Relaxed structures: HgI2 on PbBi2Te4

In the stack, the two sheets are strained by up to about 3% to share a cell.

The stack (Bi24Hg11I22Pb12Te48), relaxed in r2SCAN+rVV10:
117
Lattice="13.5383 0 0 -4.2788 15.2549 0 0 0 32.5692" pbc="T T F"
Te 0.019 2.509 7.019
Te 4.532 2.508 7.019
Te 9.043 2.509 7.019
Te 2.332 6.322 7.019
Te 6.846 6.323 7.018
Te 11.358 6.323 7.019
Te 0.134 10.137 7.019
Te 4.648 10.137 7.019
Te 9.161 10.135 7.018
Te 6.962 13.95 7.019
Te -2.062 13.951 7.018
Te 2.45 13.95 7.019
Bi 2.271 1.262 8.683
Bi 6.781 1.26 8.683
Bi 11.294 1.259 8.683
Bi 0.072 5.074 8.683
Bi 4.586 5.076 8.684
Bi 9.096 5.075 8.681
Bi -2.127 8.888 8.682
Bi 2.386 8.887 8.683
Bi 6.901 8.89 8.683
Bi 0.187 12.702 8.682
Bi 4.701 12.701 8.683
Bi 9.216 12.703 8.684
Te 2.31 3.806 10.713
Te 6.824 3.807 10.713
Te 11.337 3.808 10.715
Te 0.114 7.622 10.715
Te 4.624 7.62 10.712
Te 9.138 7.622 10.713
Te -2.084 11.435 10.713
Te 2.43 11.435 10.715
Te 6.941 11.433 10.712
Te 0.231 15.248 10.714
Te 4.745 15.249 10.716
Te 9.257 15.245 10.713
Pb 0.039 2.542 12.665
Pb 4.553 2.541 12.665
Pb 9.064 2.541 12.668
Pb 2.354 6.357 12.664
Pb 6.869 6.355 12.663
Pb 11.378 6.356 12.666
Pb 0.155 10.171 12.666
Pb 4.669 10.172 12.663
Pb 9.182 10.171 12.664
Pb -2.041 13.982 12.665
Pb 2.469 13.984 12.668
Pb 6.983 13.984 12.666
Te 2.282 1.268 14.617
Te 6.789 1.283 14.624
Te 11.301 1.267 14.616
Te 0.074 5.088 14.612
Te 4.596 5.087 14.612
Te 9.099 5.101 14.614
Te -2.117 8.918 14.616
Te 2.392 8.907 14.616
Te 6.918 8.91 14.613
Te 0.205 12.726 14.625
Te 4.71 12.714 14.621
Te 9.234 12.718 14.619
Bi 2.323 3.816 16.622
Bi 11.333 3.821 16.636
Bi 0.116 7.645 16.636
Bi 4.649 7.644 16.619
Bi 6.962 11.457 16.646
Bi 0.005 0.002 16.65
Bi 4.516 0.006 16.672
Bi 9.026 0.006 16.659
Bi 6.83 3.82 16.656
Bi 9.15 7.641 16.653
Bi -2.072 11.453 16.667
Bi 2.437 11.456 16.659
Te 0.04 2.585 18.281
Te 4.566 2.594 18.325
Te 9.073 2.563 18.324
Te 2.382 6.392 18.254
Te 6.894 6.409 18.311
Te 11.396 6.367 18.309
Te 0.182 10.185 18.331
Te 4.711 10.198 18.294
Te 9.217 10.213 18.332
Te -2.022 14.026 18.346
Te 2.487 14.009 18.346
Te 7 14.02 18.322
I 5.046 0.847 21.949
I 10.432 3.653 21.947
I 7.608 9.171 21.938
I -0.539 11.97 21.946
I 8.933 13.337 21.936
I 4.842 14.74 21.936
I 0.988 2.243 21.997
I 6.325 5 21.954
I 2.246 6.413 22.025
I -1.827 7.823 21.956
I 3.515 10.581 21.983
Hg 9.764 1.559 23.748
Hg 8.283 11.26 23.741
Hg 0.315 0.148 23.765
Hg 5.68 2.937 23.762
Hg 1.605 4.32 23.807
Hg 11.067 5.722 23.756
Hg 6.975 7.102 23.752
Hg 2.899 8.508 23.801
Hg -1.174 9.885 23.759
Hg 4.191 12.669 23.762
Hg 0.11 14.038 23.759
I 11.805 0.862 25.575
I 7.732 2.244 25.58
I 3.66 3.624 25.611
I -0.449 5.029 25.602
I 9.019 6.412 25.576
I 4.95 7.794 25.598
I 0.845 9.198 25.609
I 10.31 10.575 25.578
I 6.239 11.956 25.569
I 2.15 13.348 25.59
I -1.926 14.725 25.593
